Relaxed point defects in BaCsTa2FO6 (P4/mmm)

Each is one defect in a periodic cell, named by the atoms that it adds and removes. Nearby atoms may have rearranged, and its site needn't be the most stable one. Unless it was free, the lattice is the bulk crystal's, which may come from another functional.

Ba in place of one O atom (Ba9Cs8F8O47Ta16, charge +2), loosely relaxed in r2SCAN:
88
Lattice="7.7564 7.7564 0 -7.7564 7.7564 0 0 0 11.9029" pbc="T T T"
F -1.931 1.943 0.016
F 1.931 1.943 0.016
F -5.82 5.841 0.004
F 5.82 5.841 0.004
O -1.889 3.891 2.034
O 1.888 3.891 2.035
O -3.849 5.822 2.008
O 3.848 5.822 2.007
O -3.857 9.679 1.997
O 3.857 9.679 1.997
O -1.955 11.616 2.008
O 1.955 11.616 2.008
O 0 5.835 2.056
O -5.894 7.773 2.095
O -1.929 7.762 2.054
O 1.929 7.762 2.054
O 5.894 7.773 2.094
O 0 9.712 2.075
O 0 13.582 2.065
Ta -5.759 5.765 2.428
Ta 5.758 5.765 2.427
Ta -1.997 2.008 2.46
Ta 1.996 2.008 2.461
Ta -1.916 5.849 2.532
Ta 1.915 5.849 2.532
Ta -1.925 9.683 2.527
Ta 1.924 9.683 2.527
O -1.796 1.949 4.234
O 1.793 1.949 4.235
O -5.826 5.827 4.216
O 5.824 5.827 4.215
Ba -0.001 15.475 4.175
O -1.942 5.841 4.302
O 1.941 5.842 4.302
O -1.964 9.698 4.299
O 1.963 9.698 4.299
Cs -3.871 3.889 5.906
Cs 0 3.932 5.939
Cs 3.872 3.889 5.907
Cs -0.001 7.764 5.942
Cs 0 11.593 5.944
Cs -3.841 7.768 5.953
Cs 3.841 7.769 5.953
Cs 0 0.02 7.326
O -1.964 5.825 7.541
O 1.964 5.824 7.541
O -1.956 9.726 7.545
O 1.956 9.726 7.545
O -2.035 2.035 7.579
O 2.035 2.035 7.58
O -5.729 5.74 7.582
O 5.73 5.74 7.582
Ta -1.932 5.838 9.312
Ta 1.932 5.837 9.312
Ta -1.931 9.7 9.316
Ta 1.931 9.7 9.316
Ta -1.986 1.995 9.352
Ta 1.985 1.995 9.352
Ta -5.773 5.784 9.357
Ta 5.773 5.784 9.356
O 0 1.945 9.747
O -5.822 7.768 9.746
O 5.822 7.768 9.746
O 0 13.588 9.75
O -1.941 3.905 9.836
O 1.941 3.905 9.836
O -3.862 5.825 9.846
O 0 5.831 9.774
O 3.862 5.825 9.845
O -1.943 7.768 9.78
O 1.942 7.768 9.78
O -3.863 9.709 9.849
O 0 9.706 9.778
O 3.863 9.708 9.848
O -1.944 11.63 9.846
O 1.944 11.63 9.846
Ba 0 0.022 11.836
Ba -3.872 3.885 11.853
Ba 0 3.909 11.851
Ba 3.872 3.885 11.853
F -1.921 5.839 11.881
F 1.921 5.839 11.881
Ba -3.853 7.766 11.852
Ba 0 7.761 11.857
Ba 3.852 7.766 11.852
F -1.913 9.687 11.874
F 1.913 9.687 11.874
Ba 0 11.622 11.855

Ba in place of one O atom (Ba9Cs8F8O47Ta16, charge +4), loosely relaxed in r2SCAN:
88
Lattice="7.7564 7.7564 0 -7.7564 7.7564 0 0 0 11.9029" pbc="T T T"
F -5.817 5.839 0.045
F 5.816 5.838 0.043
F -1.849 1.949 0.186
F 1.85 1.949 0.185
O -1.807 3.834 2.013
O 1.806 3.834 2.014
O -3.863 5.842 1.994
O 0 5.844 2.037
O 3.862 5.841 1.995
O 0 9.715 1.974
O -1.924 7.767 2.105
O 1.924 7.767 2.106
O -6.039 7.884 2.067
O 6.035 7.882 2.067
O -3.766 9.701 2.139
O 3.766 9.702 2.141
O -1.936 11.611 2.085
O 1.936 11.611 2.084
O 0 13.601 2.053
Ta -5.567 9.748 2.444
Ta 5.567 9.747 2.444
Ta -1.98 13.503 2.41
Ta 1.979 13.502 2.409
Ta -1.909 5.829 2.515
Ta 1.909 5.829 2.516
Ta -1.824 9.663 2.601
Ta 1.823 9.663 2.601
O -1.809 1.941 4.194
O 1.812 1.941 4.194
O -5.821 5.884 4.187
O 5.82 5.884 4.188
Ba 0 15.459 4.213
O -1.944 5.784 4.275
O 1.943 5.783 4.276
O -1.783 9.678 4.363
O 1.782 9.679 4.363
Cs -0.001 3.935 5.936
Cs -3.816 7.762 5.949
Cs 3.816 7.762 5.949
Cs -3.863 11.648 5.895
Cs 3.862 11.648 5.894
Cs 0.001 7.724 6.013
Cs 0 11.606 6.026
Cs -0.001 0.015 7.331
O -1.982 5.818 7.522
O 1.982 5.818 7.522
O -1.971 9.723 7.546
O 1.972 9.723 7.547
O -5.71 9.793 7.542
O 5.709 9.793 7.542
O -5.711 5.746 7.56
O 5.71 5.745 7.56
Ta -1.99 1.999 9.308
Ta 1.989 1.999 9.308
Ta -5.764 5.78 9.328
Ta -1.938 5.839 9.286
Ta 1.938 5.839 9.286
Ta 5.763 5.78 9.328
Ta -1.936 9.698 9.311
Ta 1.936 9.699 9.311
O 0 1.951 9.73
O 0 5.827 9.749
O -5.817 7.773 9.737
O 5.816 7.773 9.737
O 0 13.589 9.728
O -1.95 3.902 9.827
O 1.949 3.902 9.826
O -1.947 7.764 9.776
O 1.946 7.764 9.776
O 0 9.709 9.771
O -1.948 11.635 9.839
O 1.947 11.635 9.839
O -3.864 5.826 9.85
O 3.863 5.826 9.85
O -3.877 9.71 9.862
O 3.877 9.71 9.863
Ba 0 15.478 11.709
Ba -3.882 3.893 11.816
Ba 3.882 3.893 11.817
Ba 0 3.961 11.752
Ba -3.835 7.762 11.807
Ba 0 7.774 11.829
Ba 3.834 7.761 11.807
Ba 0 11.607 11.82
F -1.928 5.844 11.893
F 1.928 5.844 11.893
F -1.948 9.694 11.889
F 1.948 9.694 11.89

Ba in place of one O atom (Ba9Cs8F8O47Ta16, charge +3, atomic moments summing to 0.4 μB), loosely relaxed in r2SCAN:
88
Lattice="7.7564 7.7564 0 -7.7564 7.7564 0 0 0 11.9029" pbc="T T T"
F -5.82 5.837 0.024
F 5.819 5.837 0.024
F -1.899 1.943 0.097
F 1.899 1.943 0.097
O -1.869 3.874 2.017
O 1.868 3.874 2.017
O -3.858 5.837 2
O 0 5.84 2.05
O 3.858 5.837 2
O 0 9.712 2.027
O -1.948 11.613 2.042
O 1.948 11.613 2.042
O -5.952 7.815 2.071
O -1.932 7.768 2.077
O 1.931 7.768 2.077
O 5.952 7.815 2.071
O -3.823 9.695 2.065
O 3.823 9.695 2.065
O 0 13.594 2.057
Ta -5.669 9.751 2.442
Ta 5.668 9.751 2.442
Ta -1.989 13.513 2.416
Ta 1.989 13.513 2.416
Ta -1.915 5.839 2.524
Ta 1.914 5.839 2.524
Ta -1.877 9.675 2.563
Ta 1.876 9.674 2.563
O -1.831 1.936 4.21
O 1.83 1.936 4.21
O -5.83 5.859 4.2
O 5.83 5.859 4.2
Ba 0 15.482 4.182
O -1.948 5.809 4.29
O 1.947 5.809 4.29
O -1.876 9.692 4.329
O 1.875 9.692 4.329
Cs -3.885 3.89 5.907
Cs 0 3.931 5.937
Cs 3.885 3.89 5.907
Cs 0 7.744 5.972
Cs -3.828 7.763 5.958
Cs 3.828 7.763 5.958
Cs 0 11.599 5.989
Cs -0.001 0.016 7.325
O -1.969 5.818 7.536
O 1.969 5.817 7.536
O -1.962 9.723 7.547
O 1.962 9.723 7.547
O -2.036 2.037 7.564
O 2.036 2.037 7.564
O -5.722 5.745 7.572
O 5.722 5.745 7.572
Ta -1.988 1.998 9.333
Ta 1.987 1.998 9.333
Ta -5.768 5.782 9.343
Ta -1.934 5.837 9.303
Ta 1.934 5.837 9.303
Ta 5.767 5.782 9.343
Ta -1.933 9.698 9.314
Ta 1.933 9.698 9.314
O 0 1.946 9.745
O -5.82 7.771 9.745
O 5.819 7.771 9.745
O 0 13.593 9.744
O -1.945 3.903 9.837
O 1.944 3.903 9.837
O -3.864 5.826 9.849
O 0 5.826 9.769
O 3.863 5.825 9.849
O -1.944 7.766 9.779
O 1.943 7.766 9.779
O 0 9.707 9.777
O -1.944 11.633 9.841
O 1.943 11.633 9.841
O -3.87 9.71 9.855
O 3.869 9.71 9.855
Ba -3.878 3.89 11.836
Ba 0 3.935 11.809
Ba 3.878 3.889 11.836
Ba -3.844 7.764 11.831
Ba 0 7.767 11.846
Ba 3.844 7.764 11.831
Ba 0 11.613 11.838
Ba 0 15.504 11.768
F -1.924 5.844 11.886
F 1.923 5.844 11.886
F -1.932 9.69 11.882
F 1.931 9.69 11.882

Ba in place of one O atom (Ba9Cs8F8O47Ta16, charge +1, atomic moments summing to 0.8 μB), loosely relaxed in r2SCAN:
88
Lattice="7.7564 7.7564 0 -7.7564 7.7564 0 0 0 11.9029" pbc="T T T"
F -1.927 1.941 0.005
F 1.927 1.941 0.005
F -5.823 5.843 0
F 5.822 5.843 0
O -1.895 3.893 2.03
O 1.894 3.893 2.03
O -3.849 5.823 1.999
O 0 5.833 2.042
O 3.849 5.823 1.999
O -1.931 7.762 2.05
O 1.93 7.762 2.049
O -3.863 9.685 1.991
O 3.863 9.685 1.99
O -1.954 11.615 2.002
O 1.953 11.615 2.002
O -5.883 7.775 2.091
O 5.884 7.775 2.09
O 0 9.705 2.069
O 0 13.587 2.055
Ta -5.761 5.762 2.429
Ta 5.76 5.762 2.428
Ta -1.988 2.004 2.459
Ta 1.987 2.004 2.46
Ta -1.918 5.848 2.529
Ta 1.918 5.848 2.529
Ta -1.928 9.685 2.525
Ta 1.928 9.685 2.525
O -1.801 1.947 4.241
O 1.799 1.947 4.242
O -5.823 5.823 4.223
O 5.822 5.823 4.223
Ba 0 15.467 4.161
O -1.944 5.84 4.306
O 1.944 5.84 4.306
O -1.969 9.7 4.304
O 1.967 9.7 4.304
Cs -3.872 3.891 5.893
Cs 0 3.931 5.92
Cs 3.872 3.891 5.893
Cs -3.841 7.768 5.934
Cs 0 7.763 5.92
Cs 3.841 7.768 5.934
Cs 0 11.592 5.924
Cs -0.001 0.02 7.306
O -1.963 5.827 7.546
O 1.962 5.826 7.546
O -2.037 2.037 7.58
O 2.037 2.037 7.581
O -5.728 5.739 7.584
O 5.728 5.738 7.583
O -1.956 9.724 7.551
O 1.955 9.724 7.551
Ta -1.933 5.839 9.32
Ta 1.932 5.839 9.32
Ta -1.931 9.7 9.325
Ta 1.931 9.7 9.325
Ta -1.986 1.996 9.356
Ta 1.986 1.996 9.357
Ta -5.773 5.783 9.361
Ta 5.772 5.783 9.361
O 0 1.944 9.745
O -5.823 7.768 9.744
O 5.823 7.768 9.744
O -1.941 3.905 9.838
O 1.94 3.906 9.839
O 0 5.833 9.78
O -1.942 7.769 9.786
O 1.942 7.769 9.786
O 0 9.707 9.786
O 0 13.589 9.751
O -3.863 5.826 9.851
O 3.863 5.826 9.851
O -3.864 9.709 9.855
O 3.864 9.709 9.854
O -1.943 11.631 9.85
O 1.943 11.63 9.85
Ba 0 0.023 11.846
Ba -3.872 3.885 11.87
Ba 0 3.908 11.868
Ba 3.871 3.885 11.871
F -1.921 5.839 11.873
F 1.921 5.839 11.873
Ba -3.854 7.766 11.87
Ba 0 7.763 11.878
Ba 3.853 7.766 11.87
F -1.915 9.687 11.869
F 1.915 9.687 11.869
Ba 0 11.621 11.874

Ba in place of one Cs atom (Ba9Cs7F8O48Ta16, charge +1), loosely relaxed in r2SCAN:
88
Lattice="7.7564 7.7564 0 -7.7564 7.7564 0 0 0 11.9029" pbc="T T T"
O -0.001 1.932 2.011
O -5.823 7.755 2.014
O 5.821 7.755 2.012
O -0.001 13.578 2.01
O -1.937 3.864 2.135
O 1.935 3.864 2.134
O -3.891 5.819 2.13
O -0.001 5.814 2.072
O 3.89 5.819 2.13
O -1.941 7.755 2.076
O 1.939 7.755 2.074
O -3.891 9.691 2.129
O -0.001 9.695 2.071
O 3.889 9.691 2.129
O -1.936 11.646 2.136
O 1.934 11.645 2.135
Ta 1.916 1.915 2.557
Ta -1.939 5.817 2.57
Ta 1.937 5.816 2.57
Ta 5.84 5.839 2.557
Ta -1.939 9.692 2.57
Ta 1.937 9.692 2.57
Ta 5.84 9.67 2.557
Ta 1.915 13.595 2.558
O -1.928 5.826 4.344
O 1.926 5.827 4.344
O -5.978 9.531 4.338
O 5.978 9.527 4.337
O -1.928 9.679 4.344
O 1.926 9.678 4.344
O -1.775 13.736 4.338
O 1.774 13.732 4.338
Cs -0.001 3.948 5.929
Cs 3.877 3.877 5.95
Cs -3.809 7.754 5.929
Cs -0.001 7.755 5.946
Cs 3.809 7.755 5.93
Ba 7.753 7.753 5.919
Cs -0.001 11.566 5.929
Cs -3.879 3.877 5.951
O -1.782 1.785 7.533
O 1.779 1.782 7.532
O -1.93 5.83 7.529
O 1.929 5.832 7.529
O -5.975 5.978 7.533
O 5.972 5.976 7.534
O -1.929 9.689 7.529
O 1.928 9.687 7.529
Ta -1.917 1.916 9.313
Ta 1.914 1.916 9.312
Ta -5.842 5.841 9.313
Ta -1.94 5.819 9.304
Ta 1.938 5.819 9.304
Ta 5.84 5.841 9.314
Ta -1.94 9.696 9.303
Ta 1.938 9.696 9.303
O -1.937 3.866 9.738
O 1.935 3.865 9.735
O -3.892 5.82 9.742
O 3.89 5.82 9.744
O -3.892 9.693 9.74
O 3.89 9.694 9.743
O -1.938 11.648 9.739
O 1.936 11.648 9.737
O -0.001 5.817 9.798
O -1.941 7.757 9.794
O 1.939 7.757 9.794
O -0.001 9.697 9.798
O -0.001 1.934 9.861
O -5.824 7.757 9.858
O 5.821 7.757 9.856
O -0.001 13.579 9.86
F -1.965 1.965 11.89
F 1.964 1.965 11.891
Ba -0.001 3.882 11.886
Ba 3.877 3.878 11.885
F -1.96 5.797 11.882
F 1.958 5.797 11.882
F 5.791 5.79 11.888
Ba -3.875 7.756 11.886
Ba -0.002 7.755 11.888
Ba 3.875 7.756 11.886
Ba 7.754 7.755 11.886
F -1.96 9.715 11.882
F 1.957 9.715 11.883
Ba -0.001 11.631 11.886
Ba 3.877 11.634 11.884
F 1.964 13.547 11.891

Ta in place of one F atom (Ba8Cs8F7O48Ta17, charge +2, atomic moments summing to 1.1 μB), loosely relaxed in r2SCAN:
88
Lattice="7.7564 7.7564 0 -7.7564 7.7564 0 0 0 11.9029" pbc="T T T"
F -1.964 13.525 0.045
F -1.975 5.858 0.05
Ba -3.826 7.73 0.146
Ba 3.816 7.727 0.076
Ba -0.015 7.762 0.072
F -2 9.7 0.093
Ba -0.006 11.622 0.081
Ba -3.823 11.675 0.122
Ba 3.809 11.655 0.081
Ba -0.188 3.989 0.228
F 1.952 9.687 0.178
F 5.705 9.696 0.152
Ba 7.55 7.627 0.273
O 1.878 3.869 2.045
O -0.066 1.934 2.104
O -3.923 5.838 2.119
O 3.836 5.783 2.131
O -5.874 7.748 2.084
O 1.895 7.725 2.141
O -3.923 9.694 2.097
O -0.045 9.688 2.133
O -2.009 3.893 2.176
O -0.058 5.813 2.182
O -1.981 7.748 2.152
O 5.746 7.732 2.174
O 3.831 9.689 2.163
O -1.975 11.635 2.175
O 1.895 11.65 2.154
O -0.053 13.568 2.196
Ta 1.891 1.933 2.57
Ta 1.9 5.8 2.614
Ta -1.973 9.69 2.616
Ta 1.899 9.687 2.61
Ta 5.746 9.694 2.634
Ta 1.906 13.576 2.634
Ta -2 5.828 2.661
Ta 5.76 5.8 2.672
O 1.921 1.94 4.326
O -2.033 5.831 4.425
O 1.932 5.754 4.377
O 5.743 5.819 4.436
O -5.809 5.857 4.397
O -1.99 9.677 4.386
O 1.901 9.681 4.378
O 5.762 9.685 4.4
Cs 3.892 3.952 5.698
Cs -3.866 7.676 5.798
Cs 0.08 7.66 5.812
Cs 0.057 11.707 5.819
Cs -0.164 3.931 5.895
Cs 7.647 7.729 5.934
Cs 3.85 7.757 6.016
Cs 3.832 11.602 6.003
O 1.585 2.025 7.023
O 1.964 5.708 7.621
O -5.802 5.823 7.592
O -1.991 5.817 7.604
O 5.796 5.831 7.609
O -0.723 9.662 7.604
O 2.104 9.664 7.599
O 5.663 9.692 7.64
O -3.291 9.804 8.189
Ta -5.125 9.823 8.449
Ta -1.543 9.698 9.151
Ta -1.966 5.836 9.365
Ta 1.935 5.768 9.382
Ta 1.963 9.656 9.354
Ta 5.635 9.702 9.405
Ta 1.944 13.539 9.354
Ta -1.941 13.566 9.369
O -5.592 8.085 9.536
O 2.072 3.608 9.707
O -0.007 5.7 9.846
O 1.937 7.689 9.775
O -1.893 7.843 9.775
O -1.829 11.587 9.787
O 1.944 11.659 9.763
O 0.035 13.741 9.85
O -2.109 3.912 9.853
O 3.875 5.715 9.872
O -3.912 5.958 9.889
O 5.718 7.756 9.869
O 3.783 9.688 10.023
O -0.273 2.037 10.076
O 0.154 9.695 10.148
Ta 1.475 1.805 10.627
F 1.892 5.739 11.855
F -5.864 5.897 11.852

Ta in place of one F atom (Ba8Cs8F7O48Ta17, charge +4), loosely relaxed in r2SCAN:
88
Lattice="7.7564 7.7564 0 -7.7564 7.7564 0 0 0 11.9029" pbc="T T T"
Ta -6.485 8.969 0
O 0.179 1.901 1.501
O -5.827 7.902 1.514
O -1.85 3.888 2
O -3.861 5.888 1.995
O 1.98 7.808 2.104
O 0.05 9.728 2.107
O 3.914 9.741 2.138
O 1.974 11.673 2.138
O -0.04 13.569 2.138
O 3.857 5.799 2.168
O 0.027 5.872 2.153
O 5.801 7.725 2.167
O -1.88 7.774 2.151
O -1.955 11.603 2.201
O 1.916 3.905 2.289
O -3.851 9.662 2.306
Ta -5.817 5.822 2.429
Ta 5.809 9.699 2.446
Ta -1.929 5.821 2.589
Ta 1.965 9.727 2.629
Ta 2.058 2.063 2.662
Ta 1.939 5.919 2.68
Ta -1.839 9.685 2.69
Ta -2 13.505 2.714
O -1.736 2.011 4.189
O -5.761 6.053 4.171
O -2.001 5.753 4.345
O 1.795 1.821 4.385
O 1.957 5.955 4.435
O -1.793 9.689 4.445
O 1.957 9.712 4.386
O -1.993 13.512 4.469
Cs -3.868 3.898 5.949
Cs -0.005 3.92 5.947
Cs 0.002 7.745 5.95
Cs -3.84 7.757 5.949
Cs 0.089 11.684 5.947
Cs 7.715 7.725 5.952
Cs 3.933 7.848 5.95
Cs -3.888 11.621 5.952
O -1.793 9.688 7.45
O -1.992 13.518 7.427
O 1.784 1.825 7.516
O 1.952 5.949 7.46
O 1.953 9.722 7.51
O -2.004 5.759 7.551
O -1.745 2.016 7.705
O -5.76 6.053 7.726
Ta 2.056 2.064 9.238
Ta 1.937 5.919 9.216
Ta -1.84 9.686 9.205
Ta -2.001 13.506 9.182
Ta -1.931 5.823 9.307
Ta 1.963 9.729 9.266
Ta 5.806 9.7 9.448
Ta -5.818 5.823 9.468
O 1.915 3.906 9.615
O -3.852 9.661 9.588
O 3.855 5.802 9.721
O 0.025 5.872 9.743
O 5.803 7.727 9.728
O -1.881 7.774 9.745
O -1.955 11.603 9.688
O 1.979 7.809 9.788
O 0.049 9.729 9.789
O 3.912 9.742 9.76
O 1.973 11.674 9.761
O -0.039 13.57 9.758
O -1.85 3.888 9.896
O -3.861 5.888 9.903
O 0.179 1.901 10.4
O -5.827 7.904 10.387
Ba 3.797 3.802 11.9
Ba -3.859 3.897 11.9
Ba -0.019 4.179 11.899
F 1.972 5.825 11.898
F -1.869 5.871 11.9
Ba 7.064 7.154 11.9
Ba -3.548 7.726 11.9
Ba 3.755 7.74 11.898
Ba 0.059 7.817 11.899
F 5.723 9.592 11.9
F -1.937 9.737 11.898
F 1.983 9.736 11.902
Ba -0.02 11.525 11.899
F -2.231 13.204 11.886
F 1.832 13.484 11.9

Ta in place of one F atom (Ba8Cs8F7O48Ta17, charge +3, atomic moments summing to 0.7 μB), loosely relaxed in r2SCAN:
88
Lattice="7.7564 7.7564 0 -7.7564 7.7564 0 0 0 11.9029" pbc="T T T"
Ba -0.01 4.163 0.001
Ba 7.096 7.16 0
F 5.705 9.59 -0.001
O 0.107 1.904 1.549
O -5.836 7.86 1.542
O -1.861 3.898 2.003
O -3.857 5.89 1.998
O 0.025 5.881 2.147
O -1.877 7.777 2.143
O 1.982 7.814 2.105
O 0.057 9.731 2.105
O 3.926 9.741 2.124
O 1.976 11.684 2.121
O -0.047 13.559 2.145
O 3.855 5.802 2.169
O 5.788 7.715 2.169
O -1.949 11.606 2.194
O 1.918 3.927 2.277
O -3.832 9.675 2.282
Ta -1.911 1.941 2.44
Ta -5.82 5.849 2.427
Ta 2.051 2.058 2.582
Ta -1.93 5.825 2.585
Ta 1.984 9.743 2.615
Ta 1.939 5.92 2.675
Ta -1.839 9.689 2.679
Ta -2.003 13.505 2.713
O -1.726 2.009 4.189
O -5.76 6.041 4.175
O 1.741 1.749 4.305
O -1.994 5.763 4.344
O 1.955 5.954 4.435
O -1.798 9.691 4.438
O 1.977 9.733 4.375
O -2.005 13.505 4.472
Cs -3.85 3.91 5.949
Cs 0.02 3.882 5.948
Cs -0.003 7.743 5.947
Cs 7.719 7.721 5.949
Cs -3.877 7.775 5.947
Cs 0.092 11.686 5.947
Cs 3.932 7.851 5.95
Cs -3.904 11.604 5.951
O 5.752 5.755 7.426
O 1.952 5.95 7.463
O -1.793 9.691 7.453
O 1.975 9.74 7.521
O 1.738 1.751 7.593
O -1.993 5.764 7.551
O -1.726 2.011 7.712
O -5.759 6.044 7.719
Ta 1.938 5.917 9.223
Ta -1.834 9.689 9.212
Ta -2.003 13.507 9.185
Ta -1.929 5.824 9.31
Ta 1.984 9.745 9.282
Ta -5.698 9.808 9.316
Ta -1.912 1.941 9.46
Ta -5.819 5.851 9.468
O 1.919 3.922 9.623
O -3.826 9.674 9.608
O 3.855 5.802 9.724
O 5.79 7.716 9.732
O -1.875 7.776 9.75
O -1.947 11.605 9.694
O 0.025 5.878 9.752
O 1.982 7.813 9.789
O 0.058 9.731 9.792
O 3.926 9.742 9.774
O 1.976 11.684 9.776
O -0.047 13.56 9.751
O -1.857 3.897 9.897
O -3.855 5.886 9.897
O -5.831 7.858 10.342
O 0.111 1.901 10.363
Ba 3.792 3.795 11.9
Ba -3.857 3.902 11.9
F 1.969 5.832 11.9
F -1.869 5.879 11.9
Ba -3.577 7.741 11.896
Ba 3.759 7.738 11.899
Ba 0.061 7.819 11.899
Ta -6.484 8.999 11.9
F -1.926 9.733 11.897
F 1.986 9.737 11.9
Ba -0.017 11.529 11.898
F -2.231 13.22 11.889
F 1.833 13.474 11.899

Ta in place of one F atom (Ba8Cs8F7O48Ta17, charge +1, atomic moments summing to 0.8 μB), loosely relaxed in r2SCAN:
88
Lattice="7.7564 7.7564 0 -7.7564 7.7564 0 0 0 11.9029" pbc="T T T"
Ba 3.838 7.759 0.019
F 1.937 9.696 0.033
Ba 3.841 11.629 0.017
Ba -0.275 4.008 0.103
Ba 7.476 7.626 0.099
F 5.752 9.695 0.157
O -5.893 7.881 1.743
O 1.863 3.762 1.773
O -3.942 9.696 1.909
O -3.916 5.888 2.045
O 3.84 5.748 2.052
O -0.059 5.774 2.143
O 1.887 7.709 2.143
O -1.938 7.752 2.088
O -0.047 9.695 2.075
O 3.776 9.696 2.078
O -1.937 11.639 2.089
O 1.886 11.684 2.146
O -0.06 13.62 2.135
O -2.062 3.887 2.202
O 5.692 7.746 2.202
O -0.112 1.936 2.511
Ta 1.906 5.764 2.492
Ta -5.851 5.874 2.479
Ta -2.02 9.695 2.522
Ta 1.855 1.939 2.601
Ta -2.001 5.837 2.628
Ta 5.756 5.796 2.629
Ta 1.868 9.696 2.586
Ta 5.676 9.695 2.698
O -5.8 6.03 4.238
O 1.958 5.621 4.252
O -2.067 9.694 4.287
O 5.724 5.754 4.394
O -2.04 5.878 4.393
O -5.605 9.685 4.361
O 1.883 9.693 4.353
O 5.509 9.695 4.459
Cs 0.071 7.669 5.827
Cs 0.075 11.724 5.826
Cs -0.059 3.838 5.854
Cs 7.695 7.797 5.856
Cs -3.846 7.793 5.999
Cs -3.845 11.593 6
Cs -3.887 3.912 6.056
Cs 3.865 7.718 6.057
O 1.496 1.941 7.393
O -1.299 9.699 7.392
O -1.899 5.768 7.537
O 5.851 5.86 7.538
O 2.053 9.696 7.569
O -1.769 1.943 7.672
O 1.924 5.63 7.656
O -5.835 6.006 7.655
O -3.672 9.688 8.802
Ta -5.541 9.692 9.047
Ta -1.695 9.695 9.109
Ta -1.923 5.815 9.302
Ta 2.044 9.695 9.335
Ta -1.925 13.573 9.303
Ta -1.826 1.939 9.44
Ta 1.941 5.755 9.418
Ta -5.816 5.878 9.418
O -1.853 7.791 9.703
O -1.858 11.595 9.704
O -1.986 3.901 9.847
O 3.896 5.73 9.809
O -3.859 5.9 9.805
O 1.982 7.7 9.762
O 5.768 7.731 9.84
O 1.982 11.688 9.761
O 0.006 5.754 9.861
O 0.13 9.694 9.888
O 3.925 9.694 9.891
O 0.004 13.631 9.859
O 1.992 3.678 10.044
O -5.767 7.945 10.043
O 0.019 1.937 10.14
Ta 1.775 1.93 11.575
F -1.93 9.694 11.849
F 1.91 5.827 11.889
F -1.965 5.856 11.896
Ba -3.709 7.686 11.87
Ba 0.003 7.78 11.887
Ba 0 11.609 11.886
Ba -3.711 11.707 11.878
F -1.968 13.532 11.892
F 1.91 13.557 11.889

Ta in place of one F atom (Ba8Cs8F7O48Ta17, charge +5, atomic moments summing to 0.7 μB), loosely relaxed in r2SCAN:
88
Lattice="7.7564 7.7564 0 -7.7564 7.7564 0 0 0 11.9029" pbc="T T T"
O 0.201 1.923 1.475
O -5.829 7.934 1.478
O -1.86 3.883 2.002
O -3.868 5.888 1.999
O 3.856 5.794 2.147
O 5.817 7.727 2.125
O 1.97 7.796 2.112
O 0.038 9.725 2.112
O -0.031 13.571 2.118
O 1.912 3.876 2.239
O 0.021 5.86 2.156
O -1.892 7.771 2.156
O -3.882 9.656 2.237
O 3.899 9.729 2.158
O -1.967 11.608 2.159
O 1.972 11.655 2.158
Ta 5.786 9.699 2.446
Ta 1.943 13.547 2.438
Ta -1.932 5.819 2.602
Ta 1.948 9.708 2.65
Ta 2.056 2.058 2.707
Ta 1.938 5.909 2.668
Ta -1.849 9.689 2.669
Ta -1.996 13.513 2.692
O -1.719 1.988 4.183
O -5.77 6.052 4.174
O 1.859 1.867 4.436
O -2.003 5.748 4.354
O 1.959 5.919 4.421
O -1.837 9.704 4.422
O 1.937 9.693 4.403
O -1.984 13.525 4.444
Cs -3.876 3.885 5.948
Cs -0.023 3.937 5.946
Cs -3.821 7.735 5.947
Cs -0.005 7.748 5.949
Cs 7.713 7.716 5.948
Cs 3.924 7.832 5.948
Cs 0.071 11.679 5.947
Cs 3.889 3.889 5.95
O 1.853 1.871 7.461
O -2.007 5.754 7.543
O 5.771 5.775 7.452
O 1.957 5.922 7.474
O -1.836 9.705 7.472
O 1.935 9.7 7.493
O -1.721 1.992 7.714
O -5.769 6.055 7.723
Ta 2.054 2.059 9.191
Ta 5.76 5.759 9.204
Ta 1.937 5.911 9.228
Ta -1.85 9.69 9.225
Ta 1.947 9.71 9.246
Ta -1.934 5.821 9.295
Ta 5.784 9.7 9.451
Ta 1.943 13.548 9.459
O 1.911 3.876 9.658
O 3.855 5.795 9.746
O 0.02 5.861 9.74
O -1.892 7.772 9.74
O -3.883 9.656 9.656
O 3.898 9.73 9.739
O -1.968 11.608 9.734
O 1.971 11.656 9.739
O 5.817 7.729 9.772
O 1.969 7.798 9.783
O 0.038 9.726 9.783
O -0.031 13.572 9.779
O -1.861 3.884 9.894
O -3.869 5.888 9.899
O 0.201 1.922 10.424
O -5.829 7.935 10.421
Ba -3.868 3.886 11.9
Ba 3.85 3.85 11.899
Ba -0.053 4.21 11.9
F 1.97 5.814 11.898
F -1.881 5.869 11.9
Ba 7.166 7.179 11.901
Ba -3.535 7.699 11.9
Ba 3.762 7.745 11.899
Ba 0.064 7.819 11.9
Ta -6.445 9.045 11.901
F 5.734 9.601 11.901
F -1.944 9.728 11.898
F 1.978 9.733 11.9
Ba -0.012 11.521 11.899
F -2.198 13.298 11.893
F 1.847 13.484 11.9
